Relaxed point defects in Er4WN4 (P4/nmm)

Each is one defect in a periodic cell, named by the atoms that it adds and removes. Nearby atoms may have rearranged, and its site needn't be the most stable one. Unless it was free, the lattice is the bulk crystal's, which may come from another functional.

O in place of one N atom (Er128N127OW32), relaxed in r2SCAN:
288
Lattice="6.7901 6.7901 0 -6.7901 6.7901 0 0 0 44.4405" pbc="T T T"
O 0.849 0.849 1.209
Er -0.877 2.574 1.207
Er 2.574 2.574 1.207
N -2.546 4.244 1.207
N 0.849 4.227 1.207
N 4.244 4.244 1.207
Er -4.216 5.913 1.207
Er -0.843 5.947 1.207
Er 2.541 5.947 1.207
Er 5.913 5.913 1.207
N -2.563 7.639 1.207
N 0.849 7.639 1.207
N 4.261 7.639 1.207
Er -0.843 9.331 1.207
Er 2.541 9.331 1.207
N 0.849 11.051 1.207
N -0.841 2.538 3.596
N 2.538 2.538 3.596
Er -2.546 4.244 3.632
Er 0.849 4.244 3.623
Er 4.244 4.244 3.632
N -4.252 5.949 3.596
N -0.85 5.94 3.614
N 2.547 5.94 3.614
N 5.949 5.949 3.596
Er -2.546 7.639 3.623
Er 0.849 7.639 3.626
Er 4.243 7.639 3.623
N -0.85 9.337 3.614
N 2.547 9.337 3.614
Er 0.849 11.033 3.623
Er 0.849 0.849 3.666
N 0.849 0.849 6
Er -0.852 2.549 6.041
Er 2.549 2.549 6.041
N -2.546 4.244 6.018
N 0.849 4.242 6.025
N 4.244 4.244 6.018
Er -4.241 5.938 6.041
Er -0.847 5.943 6.034
Er 2.545 5.943 6.034
Er 5.938 5.938 6.041
N -2.548 7.639 6.025
N 0.849 7.639 6.026
N 4.245 7.639 6.025
Er -0.847 9.335 6.034
Er 2.545 9.335 6.034
N 0.849 11.036 6.025
Er 0.849 0.849 8.449
N -0.848 2.545 8.431
N 2.545 2.545 8.431
Er -2.546 4.244 8.447
Er 0.849 4.246 8.444
Er 4.244 4.244 8.447
N -4.245 5.942 8.431
N -0.849 5.941 8.438
N 2.547 5.941 8.438
N 5.942 5.942 8.431
Er -2.545 7.639 8.444
Er 0.849 7.639 8.443
Er 4.242 7.639 8.444
N -0.849 9.337 8.438
N 2.547 9.337 8.438
Er 0.849 11.032 8.444
N 0.849 0.849 10.845
N -2.546 4.244 10.849
N 4.244 4.244 10.849
Er -0.849 2.547 10.851
Er 2.547 2.547 10.851
N 0.849 4.243 10.851
Er -4.244 5.941 10.851
Er -0.848 5.942 10.85
Er 2.546 5.942 10.85
Er 5.941 5.941 10.851
N -2.547 7.639 10.851
N 0.849 7.639 10.852
N 4.244 7.639 10.851
Er -0.848 9.336 10.85
Er 2.546 9.336 10.85
N 0.849 11.035 10.851
Er 0.849 0.849 13.254
N -0.849 2.546 13.263
N 2.546 2.546 13.263
Er -2.546 4.244 13.253
Er 0.849 4.244 13.253
Er 4.244 4.244 13.253
N -4.244 5.942 13.263
N -0.849 5.941 13.265
N 2.546 5.941 13.265
N 5.942 5.942 13.263
Er -2.546 7.639 13.253
Er 0.849 7.639 13.253
Er 4.244 7.639 13.253
N -0.849 9.337 13.265
N 2.546 9.337 13.265
Er 0.849 11.034 13.253
Er -0.849 2.546 15.645
Er 2.546 2.546 15.645
Er -4.244 5.941 15.645
Er -0.849 5.941 15.645
Er 2.546 5.941 15.645
Er 5.941 5.941 15.645
Er -0.849 9.336 15.645
Er 2.546 9.336 15.645
N 0.849 0.849 15.68
N -2.546 4.244 15.681
N 0.849 4.244 15.681
N 4.244 4.244 15.681
N -2.546 7.639 15.681
N 0.849 7.639 15.681
N 4.244 7.639 15.681
N 0.849 11.034 15.681
Er 0.849 0.849 18.044
Er -2.546 4.244 18.044
Er 0.849 4.244 18.043
Er 4.244 4.244 18.044
Er -2.546 7.639 18.043
Er 0.849 7.639 18.044
Er 4.244 7.639 18.043
Er 0.849 11.034 18.043
N -0.849 2.546 18.079
N 2.546 2.546 18.079
N -4.244 5.941 18.079
N -0.849 5.941 18.079
N 2.546 5.941 18.079
N 5.941 5.941 18.079
N -0.849 9.336 18.079
N 2.546 9.336 18.079
W -0.849 2.546 20.143
W 2.546 2.546 20.143
W -4.244 5.941 20.143
W -0.849 5.941 20.144
W 2.546 5.941 20.144
W 5.941 5.941 20.143
W -0.849 9.336 20.144
W 2.546 9.336 20.144
W 0.849 0.849 21.343
W -2.546 4.244 21.342
W 0.849 4.244 21.342
W 4.244 4.244 21.342
W -2.546 7.639 21.342
W 0.849 7.639 21.343
W 4.244 7.639 21.342
W 0.849 11.034 21.342
W -0.849 2.546 23.097
W 2.546 2.546 23.097
W -4.244 5.941 23.097
W -0.849 5.941 23.097
W 2.546 5.941 23.097
W 5.941 5.941 23.097
W -0.849 9.336 23.097
W 2.546 9.336 23.097
W 0.849 0.849 24.295
W -2.546 4.244 24.295
W 0.849 4.244 24.295
W 4.244 4.244 24.295
W -2.546 7.639 24.295
W 0.849 7.639 24.295
W 4.244 7.639 24.295
W 0.849 11.034 24.295
N 0.849 0.849 26.36
Er -0.849 2.546 26.396
Er 2.546 2.546 26.396
N -2.546 4.244 26.36
N 0.849 4.244 26.36
N 4.244 4.244 26.36
Er -4.244 5.941 26.396
Er -0.849 5.941 26.396
Er 2.546 5.941 26.396
Er 5.941 5.941 26.396
N -2.546 7.639 26.36
N 0.849 7.639 26.36
N 4.244 7.639 26.36
Er -0.849 9.336 26.396
Er 2.546 9.336 26.396
N 0.849 11.034 26.36
Er 0.849 0.849 28.796
N -0.849 2.546 28.758
N 2.546 2.546 28.758
Er -2.546 4.244 28.796
Er 0.849 4.244 28.796
Er 4.244 4.244 28.796
N -4.244 5.941 28.758
N -0.849 5.941 28.757
N 2.546 5.941 28.757
N 5.941 5.941 28.758
Er -2.546 7.639 28.796
Er 0.849 7.639 28.796
Er 4.244 7.639 28.796
N -0.849 9.336 28.757
N 2.546 9.336 28.757
Er 0.849 11.034 28.796
N 0.849 0.849 31.176
Er -0.849 2.546 31.188
Er 2.546 2.546 31.188
N -2.546 4.244 31.175
N 0.849 4.244 31.174
N 4.244 4.244 31.175
Er -4.244 5.941 31.188
Er -0.849 5.941 31.188
Er 2.546 5.941 31.188
Er 5.941 5.941 31.188
N -2.546 7.639 31.174
N 0.849 7.639 31.174
N 4.244 7.639 31.174
Er -0.849 9.336 31.188
Er 2.546 9.336 31.188
N 0.849 11.034 31.174
Er 0.849 0.849 33.59
N -0.849 2.546 33.59
N 2.546 2.546 33.59
Er -2.546 4.244 33.59
Er 0.849 4.244 33.591
Er 4.244 4.244 33.59
N -4.244 5.942 33.59
N -0.849 5.941 33.588
N 2.546 5.941 33.588
N 5.942 5.942 33.59
Er -2.546 7.639 33.591
Er 0.849 7.639 33.591
Er 4.243 7.639 33.591
N -0.849 9.337 33.588
N 2.546 9.337 33.588
Er 0.849 11.034 33.591
N 0.849 0.849 36.009
Er -0.849 2.547 35.996
Er 2.547 2.547 35.996
N -2.546 4.244 36.005
N 0.849 4.243 36.003
N 4.244 4.244 36.005
Er -4.244 5.941 35.996
Er -0.848 5.942 35.998
Er 2.546 5.942 35.998
Er 5.941 5.941 35.996
N -2.547 7.639 36.003
N 0.849 7.639 36.002
N 4.244 7.639 36.003
Er -0.848 9.336 35.998
Er 2.546 9.336 35.998
N 0.849 11.035 36.003
Er 0.849 0.849 38.401
N -0.848 2.545 38.422
N 2.545 2.545 38.422
Er -2.546 4.244 38.403
Er 0.849 4.246 38.407
Er 4.244 4.244 38.403
N -4.245 5.942 38.422
N -0.849 5.941 38.416
N 2.547 5.941 38.416
N 5.942 5.942 38.422
Er -2.544 7.639 38.407
Er 0.849 7.639 38.407
Er 4.242 7.639 38.407
N -0.849 9.337 38.416
N 2.547 9.337 38.416
Er 0.849 11.032 38.407
Er -0.852 2.549 40.81
Er 2.549 2.549 40.81
N -2.546 4.244 40.836
N 0.849 4.242 40.829
N 4.244 4.244 40.836
Er -4.241 5.938 40.81
Er -0.847 5.943 40.818
Er 2.545 5.943 40.818
Er 5.938 5.938 40.81
N -2.548 7.639 40.829
N 0.849 7.639 40.828
N 4.246 7.639 40.829
Er -0.847 9.335 40.818
Er 2.545 9.335 40.818
N 0.849 11.036 40.829
N 0.849 0.849 40.855
Er 0.849 0.849 43.187
Er -2.546 4.244 43.221
Er 0.849 4.244 43.231
Er 4.244 4.244 43.221
N -0.85 5.94 43.241
N 2.547 5.94 43.241
Er -2.546 7.639 43.231
Er 0.849 7.639 43.228
Er 4.243 7.639 43.231
N -0.85 9.338 43.241
N 2.547 9.338 43.241
Er 0.849 11.033 43.231
N -0.841 2.538 43.258
N 2.538 2.538 43.258
N -4.252 5.949 43.258
N 5.949 5.949 43.258
